Relaxed structures: Si0.03125Ge0.96875/Si0.125Ge0.8125Sn0.0625 on Si0.375Ge0.625(001)

Each layer is strained to the substrate's lattice, and an alloy is one quasirandom cell.

Bulk Si0.125Ge0.8125Sn0.0625, strained in its (001) plane (Si0.125Ge0.8125Sn0.0625), relaxed in r2SCAN+rVV10:
{"group": "Pm", "cell": {"a": 7.874, "b": 7.874, "c": 11.513, "beta": 90.0}, "sites": [["Ge", "1a", 0.01, 0, 0.0547], ["Ge", "1a", 0.2495, 0, 0.1868], ["Ge", "1a", 0.2607, 0, 0.6947], ["Ge", "1a", 0.4901, 0, 0.0547], ["Ge", "1a", 0.504, 0, 0.565], ["Ge", "1b", 0.2461, 0.5, 0.6848], ["Ge", "1b", 0.2522, 0.5, 0.1855], ["Ge", "1b", 0.5013, 0.5, 0.5665], ["Ge", "1b", 0.5045, 0.5, 0.0646], ["Ge", "1b", 0.9959, 0.5, 0.0644], ["Ge", "2c", 0.0001, 0.253, 0.935], ["Ge", "2c", 0.001, 0.2666, 0.4352], ["Ge", "2c", 0.2514, 0.2557, 0.8126], ["Ge", "2c", 0.2517, 0.2525, 0.3117], ["Ge", "2c", 0.4994, 0.2525, 0.4405], ["Ge", "2c", 0.4997, 0.2557, 0.9365], ["Ge", "2c", 0.7483, 0.2528, 0.8099], ["Ge", "2c", 0.7483, 0.2665, 0.3161], ["Si", "1a", 0.7392, 0, 0.6945], ["Si", "1b", 0.7482, 0.5, 0.187], ["Si", "1b", 0.753, 0.5, 0.6852], ["Si", "1b", 0.9983, 0.5, 0.5651], ["Sn", "1a", 0.7505, 0, 0.1882], ["Sn", "1a", 0.9967, 0, 0.5636]]}

A superlattice of the two layers (86 Ge, 7 Si and 3 Sn atoms), relaxed in r2SCAN:
96
Lattice="7.8743 0 0 0 7.8743 0 0 0 34.3672" pbc="T T T"
Ge 3.942 0 0.676
Si 7.872 0 0.687
Ge 0.031 3.937 0.725
Ge 3.905 3.937 0.723
Ge 1.945 0 2.085
Ge 5.932 0 2.09
Ge 5.905 3.937 2.113
Ge 1.968 3.937 2.171
Ge 5.909 1.964 3.534
Ge 5.909 5.911 3.534
Ge 1.965 1.949 3.553
Ge 1.965 5.926 3.553
Ge 3.941 1.958 4.968
Ge 7.87 1.963 4.974
Ge 3.941 5.916 4.968
Ge 7.87 5.911 4.974
Ge 3.941 0 6.403
Ge 7.871 0 6.403
Ge 0 3.937 6.395
Ge 3.938 3.937 6.394
Ge 1.969 0 7.826
Ge 5.906 0 7.826
Ge 1.965 3.937 7.829
Ge 5.91 3.937 7.829
Ge 1.965 1.965 9.258
Ge 5.91 1.962 9.254
Ge 1.965 5.909 9.258
Ge 5.91 5.913 9.254
Ge 7.871 1.939 10.696
Ge 3.941 1.964 10.677
Ge 3.941 5.91 10.677
Ge 7.871 5.935 10.696
Si 0.002 0 12.101
Ge 3.936 0 12.114
Ge 3.953 3.937 12.094
Ge 7.861 3.937 12.092
Ge 1.935 0 13.517
Ge 5.941 0 13.509
Ge 1.969 3.937 13.484
Ge 5.908 3.937 13.545
Ge 1.96 1.994 14.925
Ge 1.96 5.88 14.925
Ge 5.916 1.957 14.962
Ge 5.916 5.918 14.962
Ge 0.019 1.996 16.386
Ge 3.92 1.972 16.359
Ge 0.019 5.878 16.386
Ge 3.92 5.902 16.359
Ge 0.093 0 17.755
Ge 3.848 0 17.768
Ge 3.965 3.937 17.805
Ge 7.85 3.937 17.872
Ge 2.002 3.937 19.245
Si 5.876 3.937 19.246
Ge 1.962 0 19.287
Sn 5.915 0 19.278
Ge 1.986 1.994 20.708
Ge 5.887 2.103 20.743
Ge 5.887 5.772 20.743
Ge 1.986 5.881 20.707
Ge 0.004 2.103 22.118
Ge 0.004 5.771 22.118
Ge 3.935 1.988 22.186
Ge 3.935 5.887 22.186
Ge 3.97 0 23.619
Sn 7.846 0 23.598
Ge 3.95 3.937 23.631
Si 7.859 3.937 23.615
Ge 1.938 3.937 24.99
Si 5.93 3.937 24.994
Ge 2.054 0 25.112
Si 5.819 0 25.11
Ge 5.89 1.997 26.43
Ge 5.89 5.878 26.43
Ge 1.982 2.019 26.467
Ge 1.982 5.855 26.467
Ge 3.939 2.031 27.897
Ge 7.872 1.993 27.864
Ge 3.939 5.843 27.897
Ge 7.872 5.881 27.864
Ge 0.07 0 29.236
Ge 3.863 0 29.222
Ge 3.973 3.937 29.415
Ge 7.836 3.937 29.35
Ge 1.97 0 30.727
Sn 5.9 0 30.767
Ge 1.948 3.937 30.775
Si 5.925 3.937 30.807
Ge 1.958 1.958 32.19
Ge 1.958 5.916 32.19
Ge 5.916 2.075 32.271
Ge 5.916 5.799 32.271
Ge 3.917 1.991 33.641
Ge 3.917 5.884 33.641
Ge 0.019 1.956 33.674
Ge 0.019 5.918 33.674
